Relaxed surfaces of TaC2Ti2Ga2 (P-3m1)

Miller indices refer to the conventional cell with roughly a = 3.1 Å, c = 11.7 Å. A slab's termination, or an adsorbate's site, needn't be the most stable one. Unless it was free, the lattice is the bulk crystal's, which may come from another functional.

A (0001) slab with H added as an adsorbate (8 C, 8 Ga, 1 H, 4 Ta and 8 Ti atoms), relaxed in r2SCAN with the first 16 atoms held:
29
Lattice="6.2085 0 0 -3.1042 5.3767 0 0 0 24.0358" pbc="T T F"
Ga 0 0 6.231
Ga 3.104 0 6.231
Ga -1.552 2.688 6.231
Ga 1.552 2.688 6.231
Ti 0 1.792 8.341
Ti 3.104 1.792 8.341
Ti -1.552 4.481 8.341
Ti 1.552 4.481 8.341
C 1.552 0.896 9.441
C 4.656 0.896 9.441
C 0 3.584 9.441
C 3.104 3.584 9.441
Ta 0 0 10.768
Ta 3.104 0 10.768
Ta -1.552 2.688 10.768
Ta 1.552 2.688 10.768
C 0 1.783 12.089
C 3.104 1.807 12.094
C -1.55 4.477 12.107
C 1.55 4.477 12.107
Ti 1.57 0.889 13.173
Ti 4.638 0.888 13.173
Ti 0 3.565 13.206
Ti 3.104 3.606 13.225
Ga -0.001 0.74 15.307
Ga 1.696 2.668 15.284
Ga 4.509 2.666 15.283
Ga 0.001 5.185 15.375
H -0.003 5.313 16.918

A (0001) slab (8 C, 8 Ga, 4 Ta and 8 Ti atoms), relaxed in r2SCAN with the first 16 atoms held:
28
Lattice="6.2085 0 0 -3.1042 5.3767 0 0 0 24.0358" pbc="T T F"
Ga 0 0 6.231
Ga 3.104 0 6.231
Ga -1.552 2.688 6.231
Ga 1.552 2.688 6.231
Ti 0 1.792 8.341
Ti 3.104 1.792 8.341
Ti -1.552 4.481 8.341
Ti 1.552 4.481 8.341
C 1.552 0.896 9.441
C 4.656 0.896 9.441
C 0 3.584 9.441
C 3.104 3.584 9.441
Ta 0 0 10.768
Ta 3.104 0 10.768
Ta -1.552 2.688 10.768
Ta 1.552 2.688 10.768
C 0.016 1.788 12.087
C 3.1 1.809 12.087
C -1.552 4.481 12.138
C 1.54 4.468 12.087
Ti 4.656 0.896 13.116
Ti 1.588 0.908 13.22
Ti -0.008 3.548 13.22
Ti 3.076 3.61 13.22
Ga -0.006 0.598 15.318
Ga 4.142 2.384 15.319
Ga 0.521 5.083 15.318
Ga 1.552 2.689 15.431
